Relaxed structures from a DFT study of interstitial H in amorphous In-Ga-Zn oxide (In:Ga:Zn = 1:1:2)

They can include metastable forms and reference structures, such as a clean host or a free molecule. Learned potentials proposed many of the starting structures, and made any amorphous part.

A periodic cell (Ga18HIn18O90Zn36, charge -1), relaxed in HSE06:
163
Lattice="12.9094 0 0 0 12.9094 0 0 0 12.9094" pbc="T T T"
Ga 9.485 0.153 0.073
O 7.456 8.93 0.111
Ga 7.583 2.764 0.209
O 6.089 6.075 0.181
O 6.447 1.352 0.328
Ga 9.233 8.41 0.257
O 4.258 3.624 0.352
O 2.783 10.438 0.387
O 0.373 4.849 0.516
O 2.61 7.249 0.532
Zn 3.923 11.937 0.456
In 11.111 5.614 0.59
O 9.268 6.651 0.711
Ga 3.569 8.827 0.691
O 0.772 0.197 0.828
O 5.834 11.634 0.765
Ga 12.049 8.908 0.981
O 3.579 0.815 1.194
Zn 7.616 5.909 1.264
Zn 12.317 11.862 1.284
Zn 6.32 9.832 1.414
O 10.302 9.192 1.538
O 10.916 3.753 1.59
In 0.946 6.684 1.616
O 9.086 12.226 1.619
O 7.664 3.875 1.714
Zn 5.271 1.458 1.949
Ga 1.936 0.856 2.038
O 0.52 8.662 2.132
O 4.771 8.826 2.055
Zn 7.212 12.287 2.07
In 3.229 4.034 2.165
O 1.607 2.65 2.28
In 12.866 3.926 2.447
O 11.974 6.194 2.536
Zn 9.428 3.947 2.71
O 1.731 5.29 2.979
O 4.506 5.44 3.015
O 7.397 10.446 2.952
In 9.514 10.486 2.989
O 11.871 10.998 2.998
Zn 6.15 4.425 3.053
O 6.989 6.399 3.064
O 6.606 0.79 3.18
O 4.601 2.793 3.176
In 5.044 7.336 3.473
O 2.064 12.834 3.599
O 12.042 1.091 3.806
Zn 0.092 9.428 3.821
Zn 8.482 7.137 3.9
O 9.151 2.6 4.223
O 9.461 5.438 4.173
Ga 11.554 12.282 4.291
Ga 7.526 1.721 4.399
O 12.187 4.12 4.431
O 9.406 8.708 4.357
O 9.795 11.915 4.497
In 11.598 6.159 4.581
Zn 6.45 10.19 4.621
Zn 0.933 0.903 4.728
Zn 2.961 11.464 4.654
O 6.621 3.394 4.771
Zn 2.606 5.552 4.764
O 1.566 10.08 4.865
O 4.921 11.422 4.871
In 11.132 2.511 4.968
Ga 4.693 2.917 5.042
O 5.971 8.376 4.996
O 3.429 7.278 5.095
Zn 8.325 4.251 5.245
O 12.735 7.931 5.207
O 3.422 4.02 5.574
Zn 1.82 8.248 5.71
O 7.356 0.544 5.801
Ga 5.583 12.852 5.78
H 1.21 5.322 5.927
O 12.481 12.268 5.876
O 4.696 1.474 6.126
Ga 8.994 8.986 6.132
Zn 8.793 12.182 6.084
O 1.118 1.975 6.19
O 7.809 10.432 6.18
Zn 1.636 3.773 6.463
Zn 0.87 10.938 6.493
O 11.003 6.273 6.612
In 4.796 8.024 6.648
O 2.599 11.983 6.696
O 8.239 7.441 6.835
O 10.81 2.124 6.913
O 8.832 4.262 7.074
O 3.062 9.262 7.059
O 10.482 9.293 7.185
Zn 11.553 0.349 7.32
Ga 9.344 6.04 7.293
In 12.043 7.927 7.417
Zn 1.837 0.749 7.459
Ga 3.91 10.94 7.57
O 5.413 12.191 7.563
O 9.773 12.54 7.703
O 1.082 7.347 7.789
O 5.743 6.621 7.907
Zn 6.878 10.809 7.904
O 5.387 9.619 7.983
Ga 9.856 3.114 8.099
O 0.321 10.182 8.2
Zn 5.112 1.085 8.35
O 3.212 5.056 8.394
O 1.18 3.621 8.481
Zn 10.23 10.652 8.451
O 0.1 0.612 8.561
Zn 1.345 5.628 8.711
Zn 7.399 7.282 8.735
In 1.916 8.972 8.86
O 3.108 0.957 8.954
O 5.171 2.885 9.055
Ga 4.49 6.075 9.072
O 9.004 6.137 9.109
O 8.336 10.815 9.128
Zn 12.827 2.453 9.24
O 11.068 3.994 9.18
In 3.134 3.193 9.355
O 3.316 10.856 9.414
Zn 12.89 11.745 9.404
O 11.702 7.105 9.491
O 3.627 7.75 9.479
In 8.768 0.013 9.556
O 9.159 2.161 9.571
O 6.761 0.717 9.843
Ga 10.609 5.714 9.899
O 11.035 11.565 9.918
Zn 6.758 2.637 10.078
In 4.916 9.386 10.074
Ga 2.921 12.53 10.235
O 6.828 8.248 10.288
O 1.247 5.828 10.742
O 4.459 5.552 10.868
O 1.412 8.731 10.904
O 6.053 10.873 10.872
O 1.225 12.139 10.933
Zn 12.836 7.404 11.015
In 7.92 10.016 11.031
O 12.407 2.338 11.174
O 2.342 2.83 11.239
In 10.431 2.941 11.185
In 2.878 7.018 11.379
O 4.077 0.143 11.575
O 10.51 4.968 11.584
O 9.77 9.315 11.647
O 8.473 12.263 11.608
O 6.867 3.698 11.669
Zn 10.995 10.849 11.67
Zn 1.016 4.101 11.785
In 6.255 12.723 11.756
Zn 0.052 0.668 12.006
O 4.455 8.479 11.974
Zn 1.353 10.397 12.002
Zn 6.253 7.623 12.067
Ga 5.351 4.675 12.22
Zn 3.544 1.934 12.43
O 9.21 1.998 12.623
O 11.227 12.664 12.638
O 12.142 7.391 12.835
O 12.498 10.34 12.845

A periodic cell (Ga18HIn18O90Zn36, charge +1), relaxed in r2SCAN:
163
Lattice="12.9094 0 0 0 12.9094 0 0 0 12.9094" pbc="T T T"
Ga 9.506 0.142 0.081
O 6.038 6.044 0.09
O 7.465 8.919 0.067
Ga 7.598 2.752 0.182
O 4.297 3.575 0.229
Ga 9.251 8.414 0.225
O 6.476 1.337 0.344
O 2.793 10.398 0.311
O 0.335 4.833 0.522
O 2.639 7.19 0.509
Zn 3.919 11.891 0.482
In 11.093 5.597 0.596
Ga 3.584 8.79 0.622
O 9.261 6.658 0.707
O 0.807 0.152 0.84
O 5.843 11.641 0.773
Ga 12.043 8.923 0.949
O 3.588 0.771 1.22
Zn 7.595 5.9 1.153
Zn 12.326 11.836 1.264
Zn 6.369 9.853 1.371
O 10.303 9.216 1.511
O 10.895 3.741 1.649
In 0.916 6.715 1.563
O 9.089 12.263 1.649
O 7.637 3.891 1.671
Zn 5.275 1.451 1.92
In 3.202 4.079 1.947
O 4.795 8.877 1.977
Ga 1.937 0.869 2.059
O 0.524 8.706 2.104
Zn 7.213 12.317 2.087
O 1.616 2.673 2.191
In 12.866 3.931 2.484
O 11.956 6.221 2.523
Zn 9.359 3.997 2.684
O 1.73 5.302 2.912
O 4.46 5.517 2.945
O 7.396 10.459 2.946
O 4.606 2.898 3.026
Zn 6.115 4.444 2.962
O 6.999 6.391 2.975
In 9.522 10.505 2.986
O 11.857 11.043 3.001
O 6.522 0.765 3.229
In 5.142 7.418 3.38
O 2.104 0.031 3.674
Zn 8.472 7.167 3.827
Zn 0.08 9.468 3.79
O 12.048 1.18 3.857
O 9.067 2.627 4.201
O 9.426 5.449 4.161
O 9.436 8.698 4.33
Ga 11.521 12.351 4.275
Ga 7.46 1.733 4.414
Zn 2.958 5.628 4.379
O 12.265 4.185 4.511
In 11.555 6.225 4.549
O 9.774 11.963 4.509
Zn 6.453 10.248 4.619
Zn 2.972 11.501 4.639
O 6.545 3.426 4.739
Zn 0.869 0.852 4.804
O 1.567 10.138 4.814
In 11.022 2.638 4.909
Ga 4.641 2.909 4.884
O 3.47 7.338 5.023
O 6.062 8.391 4.952
O 4.894 11.392 4.993
Zn 8.228 4.305 5.215
O 12.792 7.96 5.186
O 3.369 4.094 5.404
Zn 1.858 8.294 5.601
Ga 5.497 0.011 5.826
O 12.541 12.34 5.841
O 7.28 0.609 5.862
O 4.449 1.475 5.934
Ga 8.988 8.991 6.102
Zn 8.727 12.228 6.07
O 7.809 10.451 6.162
O 1.266 2.042 6.27
Zn 0.852 10.909 6.467
O 11.04 6.296 6.592
In 4.846 8.038 6.588
H 0.425 2.297 6.685
O 2.574 11.964 6.709
O 8.249 7.436 6.811
O 11.034 2.195 6.908
Zn 2.304 3.741 6.87
O 8.917 4.236 6.992
O 3.056 9.234 7.013
O 10.498 9.318 7.128
Zn 11.54 0.325 7.311
Ga 9.375 6.035 7.25
In 12.078 7.958 7.404
Ga 3.916 10.915 7.535
Zn 1.933 0.644 7.585
O 5.384 12.232 7.605
O 9.766 12.591 7.656
O 5.764 6.573 7.82
O 1.102 7.225 7.76
O 5.397 9.626 7.941
Zn 6.878 10.84 7.887
Ga 9.931 3.117 8.058
O 0.297 10.121 8.162
O 3.212 4.945 8.266
Zn 10.238 10.662 8.391
O 0.14 0.608 8.514
O 1.219 3.563 8.511
Zn 5.191 0.96 8.655
Zn 7.414 7.261 8.684
Zn 1.265 5.579 8.779
In 1.927 8.897 8.813
Ga 4.489 6.019 8.953
O 3.158 0.949 9.056
O 5.25 2.842 9.118
O 9.014 6.095 9.068
O 8.358 10.814 9.081
O 11.116 3.97 9.2
Zn 12.862 2.413 9.316
O 3.64 7.657 9.422
O 3.303 10.803 9.391
Zn 12.889 11.715 9.374
O 9.106 2.203 9.511
O 11.735 7.085 9.473
In 3.258 3.216 9.589
In 8.832 12.898 9.571
O 6.81 0.684 9.889
Ga 10.615 5.713 9.888
O 11.012 11.616 9.867
Zn 6.976 2.64 9.991
In 4.918 9.351 10.037
O 6.836 8.215 10.233
Ga 2.927 12.454 10.275
O 4.367 5.324 10.711
O 1.234 5.737 10.754
O 6.058 10.849 10.842
O 1.43 8.667 10.868
O 1.2 12.104 10.91
Zn 12.832 7.38 11.015
In 7.94 9.992 10.981
O 12.413 2.332 11.213
In 10.419 2.95 11.17
O 2.261 2.728 11.316
In 2.887 6.937 11.344
O 4.093 0.089 11.595
O 6.957 3.691 11.612
O 10.497 4.978 11.58
O 9.806 9.295 11.6
Zn 10.989 10.862 11.628
O 8.511 12.216 11.619
Zn 0.918 4.01 11.823
In 6.287 12.682 11.788
O 4.461 8.396 11.908
Zn 0.084 0.651 12.028
Zn 6.291 7.611 12.02
Zn 1.347 10.343 11.956
Ga 5.4 4.615 12.087
Zn 3.537 1.845 12.448
O 9.223 1.979 12.598
O 11.249 12.656 12.623
O 12.165 7.378 12.834
O 12.499 10.336 12.791

A periodic cell (Ga18HIn18O90Zn36, charge +1), relaxed in HSE06:
163
Lattice="12.9094 0 0 0 12.9094 0 0 0 12.9094" pbc="T T T"
Ga 9.501 0.147 0.073
O 6.061 6.048 0.075
O 7.464 8.919 0.067
Ga 7.597 2.754 0.171
O 4.284 3.601 0.232
Ga 9.245 8.418 0.226
O 6.461 1.352 0.313
O 2.8 10.402 0.319
O 0.335 4.844 0.522
O 2.621 7.212 0.494
Zn 3.925 11.902 0.481
In 11.098 5.598 0.598
Ga 3.583 8.794 0.622
O 9.275 6.664 0.705
O 5.849 11.651 0.771
O 0.788 0.174 0.859
Ga 12.035 8.916 0.952
Zn 7.606 5.902 1.149
O 3.58 0.783 1.22
Zn 12.322 11.835 1.264
Zn 6.366 9.859 1.37
O 10.296 9.219 1.51
In 0.917 6.713 1.557
O 9.094 12.258 1.635
O 10.913 3.755 1.654
O 7.648 3.892 1.659
Zn 5.277 1.458 1.912
In 3.212 4.077 1.96
O 4.801 8.856 1.968
Ga 1.933 0.883 2.062
O 0.509 8.687 2.105
Zn 7.222 12.314 2.088
O 1.618 2.688 2.195
In 12.875 3.949 2.479
O 11.972 6.209 2.531
Zn 9.367 3.979 2.682
O 1.747 5.31 2.896
O 4.469 5.527 2.945
O 7.401 10.461 2.942
O 4.617 2.909 3.028
Zn 6.128 4.454 2.962
O 7.005 6.398 2.973
In 9.518 10.503 2.982
O 11.856 11.038 3.005
O 6.558 0.8 3.192
In 5.153 7.417 3.379
O 2.101 0.043 3.671
Zn 8.497 7.148 3.827
Zn 0.083 9.458 3.788
O 12.033 1.168 3.873
O 9.08 2.628 4.214
O 9.441 5.44 4.164
O 9.422 8.707 4.328
Ga 11.518 12.338 4.278
Ga 7.467 1.74 4.409
Zn 2.973 5.628 4.373
O 12.267 4.173 4.503
O 9.776 11.946 4.504
In 11.573 6.206 4.553
Zn 6.458 10.245 4.619
Zn 2.974 11.504 4.629
O 6.559 3.43 4.735
Zn 0.858 0.846 4.805
O 1.568 10.135 4.81
In 11.032 2.633 4.91
Ga 4.657 2.92 4.884
O 3.47 7.336 5.029
O 6.032 8.397 4.954
O 4.905 11.415 4.954
Zn 8.247 4.297 5.23
O 12.792 7.941 5.193
O 3.384 4.098 5.406
Zn 1.862 8.298 5.593
Ga 5.498 0.009 5.821
O 7.281 0.596 5.835
O 12.534 12.333 5.84
O 4.479 1.487 5.926
Ga 8.996 8.982 6.103
Zn 8.731 12.22 6.065
O 7.817 10.44 6.169
O 1.274 2.034 6.273
Zn 0.859 10.91 6.465
O 11.035 6.291 6.585
In 4.832 8.043 6.587
H 0.442 2.287 6.695
O 2.583 11.959 6.707
O 8.257 7.427 6.81
O 11.021 2.196 6.901
Zn 2.31 3.739 6.863
O 8.915 4.239 7.01
O 3.053 9.23 7.023
O 10.496 9.294 7.146
Zn 11.53 0.326 7.309
Ga 9.379 6.034 7.261
In 12.072 7.936 7.405
Zn 1.931 0.63 7.589
Ga 3.908 10.912 7.551
O 5.379 12.225 7.591
O 9.757 12.585 7.665
O 5.736 6.587 7.822
O 1.082 7.222 7.781
O 5.383 9.624 7.945
Zn 6.871 10.824 7.88
Ga 9.932 3.114 8.064
O 0.317 10.119 8.159
O 3.208 4.937 8.282
Zn 10.219 10.65 8.402
O 0.137 0.595 8.508
O 1.226 3.55 8.508
Zn 5.183 0.953 8.652
Zn 7.401 7.247 8.682
Zn 1.266 5.569 8.792
In 1.919 8.888 8.81
Ga 4.471 6.028 8.96
O 3.154 0.94 9.06
O 5.231 2.84 9.114
O 9.008 6.099 9.072
O 8.342 10.822 9.091
O 11.098 3.976 9.207
Zn 12.881 2.392 9.324
O 3.631 7.668 9.428
O 3.312 10.808 9.4
Zn 12.896 11.703 9.378
O 9.124 2.185 9.514
O 11.718 7.075 9.482
In 3.251 3.205 9.579
In 8.813 12.899 9.564
O 6.803 0.687 9.886
Ga 10.598 5.709 9.901
O 11.025 11.59 9.864
Zn 6.951 2.642 9.994
In 4.918 9.357 10.038
O 6.829 8.227 10.225
Ga 2.929 12.452 10.284
O 4.374 5.359 10.721
O 1.245 5.75 10.76
O 1.425 8.671 10.859
O 6.058 10.843 10.857
O 1.207 12.102 10.914
Zn 12.829 7.382 11.014
In 7.931 9.99 10.979
O 12.402 2.325 11.207
In 10.421 2.948 11.165
O 2.275 2.746 11.308
In 2.884 6.957 11.341
O 4.097 0.093 11.594
O 6.942 3.693 11.61
O 10.494 4.966 11.588
O 9.784 9.304 11.605
Zn 10.986 10.858 11.63
O 8.506 12.234 11.606
Zn 0.935 4.028 11.825
In 6.287 12.681 11.784
O 4.452 8.409 11.903
Zn 0.066 0.647 12.04
Zn 6.28 7.626 12.017
Zn 1.347 10.339 11.967
Ga 5.395 4.629 12.089
Zn 3.547 1.857 12.448
O 9.225 1.986 12.595
O 11.239 12.649 12.623
O 12.155 7.376 12.837
O 12.495 10.33 12.801

A periodic cell (Ga18HIn18O90Zn36, charge +1), relaxed in r2SCAN:
163
Lattice="12.9094 0 0 0 12.9094 0 0 0 12.9094" pbc="T T T"
Ga 9.505 0.135 0.072
O 6.027 6.045 0.114
O 7.47 8.918 0.088
Ga 7.59 2.751 0.197
Ga 9.252 8.387 0.225
O 6.441 1.355 0.343
O 4.294 3.582 0.271
O 2.79 10.408 0.316
O 0.365 4.816 0.534
O 2.64 7.193 0.528
Zn 3.91 11.912 0.469
In 11.099 5.574 0.595
Ga 3.576 8.801 0.641
O 9.257 6.622 0.675
O 0.807 0.17 0.786
O 5.831 11.655 0.785
Ga 12.046 8.915 0.956
O 3.592 0.802 1.2
Zn 7.594 5.881 1.169
Zn 12.333 11.859 1.25
Zn 6.358 9.865 1.376
O 10.302 9.179 1.517
In 0.929 6.694 1.589
O 9.083 12.24 1.627
O 10.9 3.729 1.657
O 7.636 3.879 1.7
Ga 1.932 0.856 2.025
Zn 5.257 1.476 1.955
In 3.199 4.064 1.984
O 4.793 8.869 1.991
O 0.533 8.687 2.099
Zn 7.211 12.331 2.093
O 1.614 2.656 2.234
In 12.863 3.911 2.492
O 11.966 6.193 2.517
Zn 9.374 3.962 2.717
O 7.391 10.47 2.941
Zn 6.132 4.438 3.014
O 1.742 5.289 2.963
O 4.464 5.487 3.024
O 6.996 6.389 2.985
In 9.517 10.497 2.967
O 11.855 11.034 2.974
O 4.545 2.879 3.129
O 6.572 0.827 3.206
In 5.139 7.411 3.397
O 2.058 12.838 3.592
O 12.032 1.149 3.805
Zn 8.468 7.166 3.84
Zn 0.103 9.492 3.77
O 9.439 5.46 4.171
O 9.108 2.653 4.259
O 9.431 8.701 4.326
Ga 11.506 12.334 4.261
Ga 7.49 1.761 4.433
Zn 2.964 5.597 4.439
O 12.314 4.19 4.541
In 11.55 6.217 4.539
O 9.752 11.955 4.484
Zn 6.458 10.264 4.615
Zn 2.978 11.486 4.635
Zn 0.897 0.824 4.743
O 6.546 3.449 4.782
O 1.589 10.105 4.82
O 4.908 11.429 4.947
In 11.126 2.598 4.963
Ga 4.624 2.945 4.98
O 6.07 8.405 4.954
O 3.497 7.313 5.06
O 12.79 7.96 5.144
Zn 8.271 4.306 5.26
O 3.353 4.14 5.649
Zn 1.88 8.278 5.618
Ga 5.508 0.02 5.821
O 12.475 12.264 5.84
O 7.29 0.614 5.86
O 4.479 1.493 6.003
Ga 8.987 9.015 6.092
Zn 8.753 12.246 6.071
O 1.028 1.886 6.235
O 7.809 10.469 6.16
Zn 0.852 10.919 6.452
Zn 1.783 3.522 6.566
O 11.073 6.306 6.594
In 4.875 8.063 6.606
O 2.569 11.959 6.702
O 8.266 7.465 6.826
O 10.801 2.126 6.899
O 3.083 9.242 7.02
O 8.849 4.314 7.073
O 10.496 9.314 7.13
H 3.719 4.769 7.218
Zn 11.562 0.36 7.289
Ga 9.41 6.086 7.273
In 12.124 8.019 7.297
Zn 1.849 0.683 7.5
Ga 3.908 10.93 7.545
O 5.384 12.226 7.593
O 1.142 7.258 7.676
O 9.774 12.562 7.675
O 5.825 6.615 7.845
Zn 6.882 10.849 7.884
O 5.406 9.636 7.969
Ga 9.834 3.111 8.074
O 3.457 4.975 8.147
O 0.293 10.101 8.147
Zn 10.232 10.665 8.388
O 1.234 3.73 8.466
O 0.092 0.619 8.569
Zn 5.159 0.969 8.613
Zn 7.472 7.333 8.701
Zn 0.888 5.68 8.814
In 1.937 8.903 8.808
O 3.106 0.956 8.991
Ga 4.597 6.1 9.04
O 5.223 2.834 9.116
O 9.124 6.218 9.101
O 8.347 10.793 9.093
Zn 12.836 2.482 9.19
O 11.121 3.912 9.155
O 11.987 6.831 9.403
O 3.65 7.674 9.442
O 3.299 10.814 9.395
Zn 12.867 11.716 9.363
In 3.205 3.204 9.46
O 9.061 2.212 9.555
In 8.806 12.891 9.559
O 6.781 0.672 9.874
Ga 10.675 5.647 9.883
O 11.008 11.575 9.881
Zn 6.932 2.622 10.02
In 4.916 9.378 10.06
Ga 2.902 12.484 10.241
O 6.828 8.215 10.26
O 4.369 5.34 10.722
O 1.28 5.724 10.77
O 1.425 8.668 10.863
O 6.059 10.849 10.885
O 1.193 12.095 10.895
In 7.943 9.999 11.005
Zn 12.861 7.357 11.059
O 12.456 2.355 11.161
In 10.444 2.894 11.179
O 2.313 2.769 11.26
In 2.891 6.946 11.361
O 4.076 0.101 11.567
O 6.938 3.693 11.629
O 10.549 4.927 11.572
O 9.807 9.274 11.602
Zn 10.994 10.845 11.637
O 8.498 12.224 11.611
Zn 0.938 3.993 11.817
In 6.272 12.698 11.791
O 4.456 8.405 11.927
Zn 0.085 0.654 11.966
Zn 1.348 10.354 11.953
Ga 5.385 4.617 12.111
Zn 6.285 7.619 12.053
Zn 3.553 1.867 12.413
O 9.217 1.977 12.617
O 11.249 12.666 12.6
O 12.147 7.367 12.835
O 12.5 10.331 12.8

A periodic cell (Ga18HIn18O90Zn36, charge +1), relaxed in HSE06:
163
Lattice="12.9094 0 0 0 12.9094 0 0 0 12.9094" pbc="T T T"
Ga 9.5 0.135 0.065
O 6.05 6.049 0.097
O 7.468 8.918 0.087
Ga 7.587 2.75 0.189
Ga 9.246 8.391 0.228
O 6.428 1.365 0.316
O 4.283 3.607 0.274
O 2.795 10.409 0.324
O 0.361 4.828 0.535
O 2.622 7.212 0.512
Zn 3.914 11.92 0.469
In 11.1 5.574 0.599
Ga 3.574 8.802 0.64
O 9.269 6.63 0.683
O 0.788 0.189 0.804
O 5.835 11.662 0.781
Ga 12.036 8.908 0.959
O 3.583 0.811 1.2
Zn 7.601 5.883 1.165
Zn 12.328 11.856 1.248
Zn 6.354 9.869 1.375
O 10.295 9.187 1.515
In 0.932 6.69 1.584
O 9.086 12.235 1.615
O 10.914 3.743 1.664
O 7.643 3.879 1.689
Zn 5.255 1.483 1.947
Ga 1.927 0.871 2.028
In 3.208 4.063 1.997
O 4.798 8.848 1.982
O 0.519 8.667 2.097
Zn 7.218 12.33 2.093
O 1.613 2.672 2.229
In 12.871 3.928 2.486
O 11.98 6.183 2.525
Zn 9.377 3.949 2.713
O 1.758 5.295 2.95
O 7.394 10.473 2.937
Zn 6.141 4.447 3.018
O 4.473 5.496 3.023
O 7.001 6.394 2.985
In 9.51 10.496 2.963
O 11.855 11.032 2.978
O 4.551 2.89 3.134
O 6.601 0.858 3.17
In 5.149 7.411 3.397
O 2.059 12.862 3.595
O 12.011 1.141 3.824
Zn 8.489 7.149 3.839
Zn 0.111 9.49 3.761
O 9.452 5.454 4.177
O 9.11 2.655 4.265
O 9.416 8.71 4.324
Ga 11.501 12.322 4.264
Ga 7.488 1.768 4.427
Zn 2.982 5.598 4.436
O 12.306 4.177 4.53
In 11.564 6.199 4.539
O 9.754 11.936 4.482
Zn 6.462 10.261 4.614
Zn 2.982 11.501 4.624
Zn 0.876 0.828 4.746
O 6.554 3.453 4.782
O 1.594 10.11 4.81
O 4.919 11.45 4.918
In 11.12 2.596 4.959
Ga 4.632 2.954 4.983
O 6.045 8.41 4.955
O 3.501 7.314 5.061
O 12.797 7.948 5.142
Zn 8.283 4.3 5.272
Zn 1.893 8.293 5.601
O 3.365 4.145 5.653
Ga 5.51 0.017 5.822
O 7.291 0.603 5.833
O 12.47 12.262 5.838
O 4.51 1.504 6.002
Ga 8.994 9.007 6.093
Zn 8.754 12.239 6.067
O 1.071 1.885 6.234
O 7.815 10.458 6.168
Zn 0.861 10.925 6.445
Zn 1.792 3.529 6.578
O 11.076 6.313 6.584
In 4.866 8.068 6.604
O 2.581 11.953 6.699
O 8.279 7.456 6.827
O 10.802 2.131 6.89
O 3.081 9.236 7.028
O 8.866 4.315 7.081
O 10.497 9.299 7.139
H 3.733 4.753 7.224
Zn 11.554 0.361 7.29
Ga 9.424 6.086 7.282
In 12.129 8.02 7.27
Zn 1.853 0.671 7.503
Ga 3.902 10.926 7.558
O 5.38 12.22 7.584
O 1.116 7.256 7.699
O 9.762 12.563 7.686
O 5.801 6.63 7.845
Zn 6.875 10.834 7.878
O 5.391 9.635 7.971
Ga 9.84 3.103 8.078
O 0.312 10.096 8.133
O 3.473 4.951 8.152
Zn 10.214 10.658 8.396
O 1.238 3.729 8.478
O 0.092 0.609 8.562
Zn 5.153 0.964 8.612
Zn 7.463 7.312 8.701
Zn 0.848 5.678 8.839
In 1.929 8.891 8.802
O 3.104 0.949 9
Ga 4.578 6.107 9.039
O 5.207 2.83 9.12
O 9.12 6.21 9.103
O 8.333 10.802 9.101
Zn 12.848 2.466 9.201
O 11.108 3.907 9.168
O 11.973 6.803 9.427
O 3.643 7.683 9.443
O 3.307 10.817 9.402
Zn 12.88 11.705 9.363
In 3.201 3.191 9.456
O 9.072 2.196 9.553
In 8.782 12.892 9.553
O 6.774 0.673 9.876
Ga 10.655 5.634 9.903
O 11.031 11.543 9.875
Zn 6.914 2.625 10.021
In 4.916 9.382 10.058
Ga 2.905 12.481 10.25
O 6.823 8.225 10.251
O 4.38 5.376 10.731
O 1.291 5.738 10.782
O 1.421 8.672 10.852
O 6.059 10.842 10.895
O 1.202 12.092 10.899
In 7.935 9.995 11.001
Zn 12.862 7.358 11.066
O 12.442 2.346 11.16
In 10.442 2.887 11.178
O 2.327 2.783 11.256
In 2.891 6.963 11.356
O 4.08 0.102 11.568
O 6.924 3.692 11.629
O 10.529 4.91 11.586
O 9.786 9.28 11.607
Zn 10.992 10.837 11.636
O 8.495 12.237 11.598
Zn 0.956 4.01 11.821
In 6.271 12.692 11.788
O 4.447 8.416 11.92
Zn 0.07 0.647 11.977
Zn 6.275 7.633 12.048
Zn 1.348 10.349 11.963
Ga 5.381 4.629 12.113
Zn 3.564 1.877 12.414
O 9.217 1.978 12.614
O 11.238 12.656 12.6
O 12.132 7.365 12.839
O 12.497 10.321 12.808
